Relaxed crystal structures

Ti2CuSi4 (Cmcm), relaxed in r2SCAN:
{"group": "Cmcm", "cell": {"a": 3.551, "b": 30.645, "c": 3.563}, "sites": [["Ti", "4c", 0, 0.045, 0.25], ["Ti", "4c", 0, 0.3256, 0.25], ["Cu", "4c", 0, 0.75, 0.25], ["Si", "4c", 0, 0.1981, 0.25], ["Si", "4c", 0, 0.474, 0.25], ["Si", "4c", 0, 0.6109, 0.25], ["Si", "4c", 0, 0.8892, 0.25]]}

Ti2ZnSi4 (Cmcm), relaxed in r2SCAN:
{"group": "Cmcm", "cell": {"a": 3.579, "b": 30.643, "c": 3.594}, "sites": [["Ti", "4c", 0, 0.0448, 0.25], ["Ti", "4c", 0, 0.3263, 0.25], ["Zn", "4c", 0, 0.7501, 0.25], ["Si", "4c", 0, 0.1901, 0.25], ["Si", "4c", 0, 0.4743, 0.25], ["Si", "4c", 0, 0.6094, 0.25], ["Si", "4c", 0, 0.8908, 0.25]]}

ThTiSi3 (P63/mmc), relaxed in r2SCAN:
{"group": "P6_3/mmc", "cell": {"a": 6.105, "c": 5.758}, "sites": [["Th", "2c", "1/3", "2/3", 0.25], ["Ti", "2a", 0, 0, 0], ["Si", "6h", 0.7976, 0.5952, 0.25]]}
